Relaxed structures: Fm-3m Ag(111) on I222 Ag2BaSnSe4(001)

15 cells of Ag(111) on 2 of Ag2BaSnSe4(001), with [13-4] along [110]; the film is strained by −0.3% and −1.1% in the plane and +0.7% along its normal. The learned potential PET-MAD placed the film on the substrate, for up to three pairs of terminations. DFT then relaxed up to 6 Å on each side of the interface, with the rest of the substrate held and the rest of the film rigid, and the same atoms of each slab alone.

The interface (Ag99Ba12Se48Sn12), relaxed in r2SCAN+rVV10:
171
Lattice="7.139 7.4785 0 -7.139 7.4785 0 0 0 50.4" pbc="T T F"
Se -5.154 5.999 7.377
Se 1.985 5.999 7.377
Se -2.003 8.983 7.38
Se 5.136 8.983 7.38
Ag -0.009 0.016 7.529
Ag -0.009 7.494 7.529
Sn -3.577 7.487 8.703
Sn 3.562 7.487 8.703
Ba -0.003 3.743 8.99
Ba -0.003 11.222 8.99
Se -2.147 6.001 10.247
Se 4.992 6.001 10.247
Se -4.997 8.972 10.257
Se 2.142 8.972 10.257
Ag 0.001 0.003 10.453
Ag 0.001 7.482 10.453
Ag -3.568 3.747 11.492
Ag 3.571 3.747 11.492
Se -1.463 2.244 11.587
Se 1.458 5.241 11.586
Se -1.463 9.723 11.587
Se 1.458 12.72 11.586
Sn 0 3.739 13.019
Ba -3.569 7.479 13.019
Ba 3.569 7.479 13.019
Sn 0 11.218 13.019
Se 1.465 2.261 14.472
Ag -3.569 3.739 14.511
Ag 3.569 3.739 14.511
Se -1.465 5.218 14.472
Se 1.465 9.739 14.472
Se -1.465 12.696 14.472
Ag 0 0 15.702
Se -5.034 6 15.741
Se 2.105 6 15.741
Ag 0 7.479 15.702
Se -2.105 8.957 15.741
Se 5.034 8.957 15.741
Ba 0 3.739 17.194
Sn -3.569 7.479 17.194
Sn 3.569 7.479 17.194
Ba 0 11.218 17.194
Se -2.105 6 18.647
Se 5.034 6 18.647
Se -5.034 8.957 18.647
Se 2.105 8.957 18.647
Ag 0 0 18.686
Ag 0 7.479 18.686
Se -1.465 2.261 19.916
Ag -3.569 3.739 19.877
Ag 3.569 3.739 19.877
Se 1.465 5.218 19.916
Se -1.465 9.739 19.916
Se 1.465 12.696 19.916
Sn 0 3.739 21.369
Ba -3.569 7.479 21.369
Ba 3.569 7.479 21.369
Sn 0 11.218 21.369
Se 1.465 2.261 22.822
Se -1.465 5.218 22.822
Se 1.465 9.739 22.822
Se -1.465 12.696 22.822
Ag -3.569 3.739 22.861
Ag 3.569 3.739 22.861
Ag 0 0 24.052
Se -5.034 6 24.091
Se 2.105 6 24.091
Ag 0 7.479 24.052
Se -2.105 8.957 24.091
Se 5.034 8.957 24.091
Ba 0 3.739 25.544
Sn -3.569 7.479 25.544
Sn 3.569 7.479 25.544
Ba 0 11.218 25.544
Se 5.123 5.942 26.863
Se 2.056 8.982 26.941
Se -2.119 6.004 27.007
Se -5.03 8.969 26.987
Ag -7.026 7.361 27.106
Ag -0.124 7.624 27.143
Se -1.56 2.4 28.178
Se 1.606 5.155 28.156
Ag -3.407 11.174 28.252
Ag 3.388 11.249 28.269
Se 1.316 12.667 28.689
Se -1.383 9.722 28.753
Ba 3.706 7.433 29.335
Sn 0.006 3.818 29.659
Ba -3.646 7.473 29.653
Sn 0.058 11.154 30.559
Se 1.203 2.008 31.114
Ag 3.287 3.571 31.111
Ag -3.209 3.791 31.124
Se -1.308 5.569 31.091
Se 5.054 5.459 31.324
Se 2.366 9.261 31.387
Ag -0.295 2.062 33.516
Ag -5.996 7.044 33.509
Ag -3.186 7.055 33.506
Ag -0.343 7.053 33.505
Ag 2.519 7.074 33.505
Ag 5.412 7.079 33.526
Ag -1.785 9.529 33.491
Ag 3.999 9.549 33.54
Ag -0.301 12.05 33.507
Ag 2.528 12.069 33.538
Ag -1.742 4.547 33.576
Ag 1.128 4.581 33.561
Ag 3.953 4.574 33.642
Ag -4.566 9.527 33.552
Ag 1.015 9.56 33.622
Ag -0.31 0.435 35.857
Ag -1.735 2.921 35.858
Ag 1.112 2.929 35.888
Ag -3.171 5.419 35.889
Ag -0.317 5.425 35.891
Ag 2.539 5.442 35.887
Ag -4.602 7.914 35.892
Ag -1.743 7.91 35.869
Ag 1.107 7.905 35.886
Ag 3.97 7.912 35.873
Ag -3.177 10.405 35.897
Ag -0.34 10.417 35.876
Ag 2.544 10.407 35.898
Ag -1.733 12.911 35.909
Ag 1.108 12.894 35.87
Ag 1.11 1.302 38.228
Ag -3.174 3.795 38.228
Ag -0.318 3.795 38.228
Ag 2.538 3.795 38.228
Ag -4.601 6.287 38.228
Ag -1.746 6.287 38.228
Ag 1.11 6.287 38.228
Ag 3.965 6.287 38.228
Ag -3.174 8.78 38.228
Ag -0.318 8.78 38.228
Ag 2.537 8.78 38.228
Ag 5.393 8.78 38.228
Ag -1.746 11.273 38.228
Ag 1.11 11.273 38.228
Ag -0.318 13.766 38.228
Ag -0.318 2.132 40.593
Ag -1.745 4.625 40.593
Ag 1.11 4.625 40.593
Ag 3.966 4.625 40.593
Ag -6.029 7.117 40.593
Ag -3.173 7.117 40.593
Ag -0.318 7.117 40.593
Ag 2.538 7.117 40.593
Ag 5.394 7.117 40.593
Ag -4.601 9.61 40.593
Ag -1.745 9.61 40.593
Ag 1.11 9.61 40.593
Ag 3.966 9.61 40.593
Ag -0.318 12.103 40.593
Ag 2.538 12.103 40.593
Ag -0.318 0.476 42.968
Ag -1.746 2.968 42.968
Ag 1.109 2.968 42.968
Ag -3.174 5.461 42.968
Ag -0.318 5.461 42.968
Ag 2.537 5.461 42.968
Ag -4.602 7.954 42.968
Ag -1.746 7.954 42.968
Ag 1.109 7.954 42.968
Ag 3.965 7.954 42.968
Ag -3.174 10.447 42.968
Ag -0.318 10.447 42.968
Ag 2.537 10.447 42.968
Ag -1.746 12.94 42.968
Ag 1.109 12.94 42.968

The strained slab of Fm-3m Ag(111) alone (Ag75), relaxed in r2SCAN+rVV10:
75
Lattice="7.139 7.4785 0 -7.139 7.4785 0 0 0 23.04" pbc="T T F"
Ag -0.306 2.056 6.824
Ag -1.735 4.549 6.824
Ag 1.121 4.549 6.824
Ag 3.977 4.55 6.823
Ag -6.018 7.042 6.824
Ag -3.163 7.041 6.824
Ag -0.307 7.041 6.824
Ag 2.549 7.042 6.824
Ag 5.404 7.042 6.824
Ag -4.589 9.535 6.825
Ag -1.734 9.535 6.824
Ag 1.121 9.535 6.824
Ag 3.977 9.534 6.823
Ag -0.307 12.027 6.823
Ag 2.549 12.027 6.823
Ag -0.308 0.407 9.182
Ag -1.736 2.9 9.182
Ag 1.119 2.901 9.182
Ag -3.164 5.393 9.182
Ag -0.308 5.393 9.181
Ag 2.547 5.393 9.181
Ag -4.592 7.886 9.182
Ag -1.736 7.886 9.181
Ag 1.12 7.886 9.182
Ag 3.975 7.886 9.182
Ag -3.164 10.379 9.181
Ag -0.308 10.379 9.182
Ag 2.548 10.379 9.181
Ag -1.736 12.871 9.181
Ag 1.12 12.871 9.181
Ag 1.119 1.264 11.521
Ag -3.164 3.757 11.521
Ag -0.309 3.757 11.521
Ag 2.547 3.757 11.521
Ag 1.119 6.25 11.521
Ag 3.975 6.25 11.521
Ag -4.592 6.25 11.521
Ag -1.737 6.25 11.521
Ag -3.164 8.743 11.521
Ag -0.309 8.743 11.521
Ag 2.547 8.743 11.521
Ag 5.402 8.743 11.521
Ag -1.737 11.236 11.521
Ag 1.119 11.236 11.521
Ag -0.309 13.729 11.521
Ag -0.308 2.094 13.886
Ag -1.736 4.587 13.886
Ag 1.119 4.587 13.886
Ag 3.975 4.587 13.886
Ag -6.019 7.08 13.886
Ag -3.164 7.08 13.886
Ag -0.308 7.08 13.886
Ag 2.547 7.08 13.886
Ag 5.403 7.08 13.886
Ag -4.592 9.573 13.886
Ag -1.736 9.573 13.886
Ag 1.119 9.573 13.886
Ag 3.975 9.573 13.886
Ag -0.308 12.066 13.886
Ag 2.547 12.066 13.886
Ag -0.309 0.438 16.262
Ag -1.737 2.931 16.262
Ag 1.119 2.931 16.262
Ag -3.165 5.424 16.262
Ag -0.309 5.424 16.262
Ag 2.546 5.424 16.262
Ag -4.592 7.917 16.262
Ag -1.737 7.917 16.262
Ag 1.119 7.917 16.262
Ag 3.974 7.917 16.262
Ag -3.165 10.41 16.262
Ag -0.309 10.41 16.262
Ag 2.546 10.41 16.262
Ag -1.737 12.902 16.262
Ag 1.119 12.902 16.262
